Relaxed point defects in Pb3V2O8 (C2)

Each is one defect in a periodic cell, named by the atoms that it adds and removes. Nearby atoms may have rearranged, and its site needn't be the most stable one. Unless it was free, the lattice is the bulk crystal's, which may come from another functional.

Tl in place of one Pb atom (O40Pb14TlV10, charge +1), loosely relaxed in r2SCAN:
65
Lattice="3.3315 6.2975 -6.7007 -4.7022 9.4463 -0.02 6.0729 6.2975 6.7406" pbc="T T T"
V 1.803 9.261 -5.495
O 2.829 7.831 -5.349
O -1.926 14.145 -5.267
O 2.728 10.627 -4.973
O 0.386 9.093 -4.531
O 0.398 15.378 -4.327
Pb -0.056 12.952 -4.159
Pb 4.735 9.868 -4.137
Pb 3.394 6.686 -2.564
Pb -1.344 9.83 -2.57
Pb 3.323 13.062 -2.546
O 2.977 9.127 -2.271
O -1.702 12.343 -2.295
O 3.028 15.463 -2.16
O 0.701 10.893 -2.002
O 5.413 14.003 -2.036
O 0.699 4.544 -1.917
O 0.686 17.176 -1.947
O 0.36 8.216 -1.603
O 5.133 11.31 -1.633
O 0.447 14.487 -1.531
V 1.566 3.157 -1.371
V 1.525 9.494 -1.41
V 6.172 12.651 -1.272
V 1.544 15.808 -1.331
O 2.609 19.027 -0.389
O 2.789 6.647 -0.23
O -2.226 9.642 -0.241
O 2.813 12.972 -0.214
Pb 0.053 6.304 0.043
Pb 4.627 9.518 -0.032
Pb 0.049 12.685 0.043
Pb 4.71 15.726 -0.038
O 2.055 3.416 0.248
O 1.978 9.791 0.218
O -2.581 6.421 0.318
O 1.962 16.098 0.302
O 6.211 12.99 0.366
V 3.176 18.977 1.204
V 3.175 6.355 1.406
V -1.593 9.439 1.384
V 3.164 12.655 1.436
O 4.262 17.672 1.522
O -0.419 8.18 1.569
O 4.194 11.286 1.696
O -0.418 14.497 1.653
O -0.756 10.852 1.901
O 3.998 7.739 2.053
O 3.962 14.011 2.149
O 1.675 5.969 2.19
O 6.471 9.285 2.195
O 1.64 12.333 2.198
Pb 1.325 9.881 2.527
Pb 1.402 16.281 2.549
Pb 6.042 13.018 2.702
Pb 4.731 9.87 4.058
Pb 0.083 13.117 4.111
O 4.374 12.272 4.541
O 4.502 6.033 4.911
O 2.094 14.075 5.006
O 6.55 8.098 5.108
O 1.823 11.327 5.159
V 2.957 12.59 5.449
O 3.995 9.576 6.367
Tl 1.473 15.777 6.52

Tl in place of one Pb atom (O40Pb14TlV10, charge -1), loosely relaxed in r2SCAN:
65
Lattice="3.3315 6.2975 -6.7007 -4.7022 9.4463 -0.02 6.0729 6.2975 6.7406" pbc="T T T"
V 1.776 9.493 -5.403
O 2.929 8.207 -5.226
O 2.607 10.859 -4.766
O -2.101 13.98 -4.799
O 0.336 15.41 -4.624
O 0.336 9.122 -4.526
Pb 4.613 9.711 -4.113
Pb -0.032 13.053 -4.146
Tl 3.152 6.555 -2.612
Pb -1.311 9.873 -2.649
Pb 3.373 12.962 -2.532
O -1.695 12.293 -2.245
O 3.049 15.435 -2.194
O 3.062 9.308 -2.148
O 0.71 4.56 -1.981
O 0.706 10.909 -1.992
O 0.818 17.219 -1.958
O 5.429 13.986 -1.904
O 0.463 8.191 -1.642
O 0.472 14.458 -1.602
O 5.125 11.302 -1.48
V 1.546 3.172 -1.37
V 1.552 9.531 -1.372
V 1.557 15.795 -1.378
V 6.265 12.597 -1.299
O -1.916 9.787 -0.338
O 2.69 19.161 -0.268
O 2.735 12.897 -0.233
Pb 0.085 6.358 -0.065
O 2.569 6.646 -0.081
Pb 4.673 9.417 -0.08
Pb -4.678 9.472 -0.016
Pb 0.011 12.686 -0.035
Pb 4.668 15.775 -0.026
O -2.765 6.636 0.242
O 1.996 3.479 0.25
O 1.93 9.809 0.27
O 6.741 12.91 0.315
O 1.988 16.059 0.27
V -1.511 9.47 1.295
V 3.165 12.597 1.401
V 3.141 18.88 1.361
V 3.117 6.307 1.495
O -0.375 8.174 1.536
O 4.288 11.301 1.618
O -0.393 14.476 1.577
O 4.285 17.594 1.589
O -0.721 10.855 1.966
O 3.987 13.991 2.011
O 3.962 7.694 2.096
O 1.696 12.261 2.239
O 6.402 9.095 2.257
O 1.722 5.888 2.404
Pb 1.325 9.831 2.578
Pb 6.06 13.001 2.619
Pb 1.334 16.097 2.561
Pb 4.745 9.833 4.111
Pb 0.024 12.955 4.133
O 4.381 5.946 4.542
O 4.38 12.28 4.528
O 2.085 13.995 4.733
O 1.761 11.313 5.13
O 6.49 8.168 5.157
V 2.905 12.611 5.358
O 4.05 9.802 6.42

Tl in place of one Pb atom (O40Pb14TlV10, atomic moments summing to 0.9 μB), relaxed in r2SCAN:
65
Lattice="3.3315 6.2975 -6.7007 -4.7022 9.4463 -0.02 6.0729 6.2975 6.7406" pbc="T T T"
Pb 3.324 6.327 -6.685
V 1.783 9.473 -5.341
O 2.913 8.163 -5.125
O 2.614 10.845 -4.712
O -2.123 14.024 -4.712
O 0.319 9.12 -4.503
O 0.27 15.452 -4.521
Pb 4.667 9.814 -4.126
Pb -0.05 13.018 -4.126
Tl 3.424 6.716 -2.594
Pb -1.345 9.847 -2.59
Pb 3.385 12.983 -2.574
O 3.041 9.109 -2.173
O -1.683 12.28 -2.203
O 3.057 15.43 -2.184
O 0.701 4.554 -1.952
O 0.736 10.851 -1.993
O 5.443 14.011 -1.949
O 0.846 17.223 -1.911
O 0.381 8.176 -1.607
O 5.113 11.325 -1.567
O 0.457 14.473 -1.595
V 1.538 9.453 -1.372
V 1.546 3.166 -1.346
V 6.258 12.616 -1.341
V 1.591 15.777 -1.347
O 2.601 6.529 -0.32
O -1.963 9.775 -0.277
O 2.717 12.882 -0.26
O 2.704 19.225 -0.235
Pb 0.006 6.329 -0.079
Pb 4.732 9.481 -0.026
Pb 0.046 12.639 -0.049
Pb 4.702 15.791 0.022
O 1.974 3.457 0.281
O -2.782 6.664 0.253
O 1.927 9.755 0.259
O 6.712 12.912 0.289
O 2.043 16.022 0.289
V 3.131 6.285 1.306
V -1.561 9.482 1.359
V 3.163 12.604 1.376
V 3.141 18.926 1.399
O -0.42 14.452 1.52
O -0.442 8.18 1.585
O 4.296 11.31 1.604
O 4.287 17.639 1.607
O 3.971 7.681 1.88
O -0.733 10.861 1.985
O 3.993 13.994 1.982
O 1.717 5.962 2.227
O 6.382 9.108 2.25
O 1.697 12.265 2.217
Pb 1.327 9.829 2.571
Pb 6.053 12.99 2.595
Pb 1.298 16.11 2.563
Pb 4.737 9.844 4.166
Pb 0.032 12.955 4.151
O 4.377 5.971 4.505
O 4.394 12.28 4.557
O 2.091 14.01 4.721
O 1.768 11.332 5.142
O 6.493 8.163 5.173
V 2.904 12.633 5.364
O 4.088 9.785 6.473
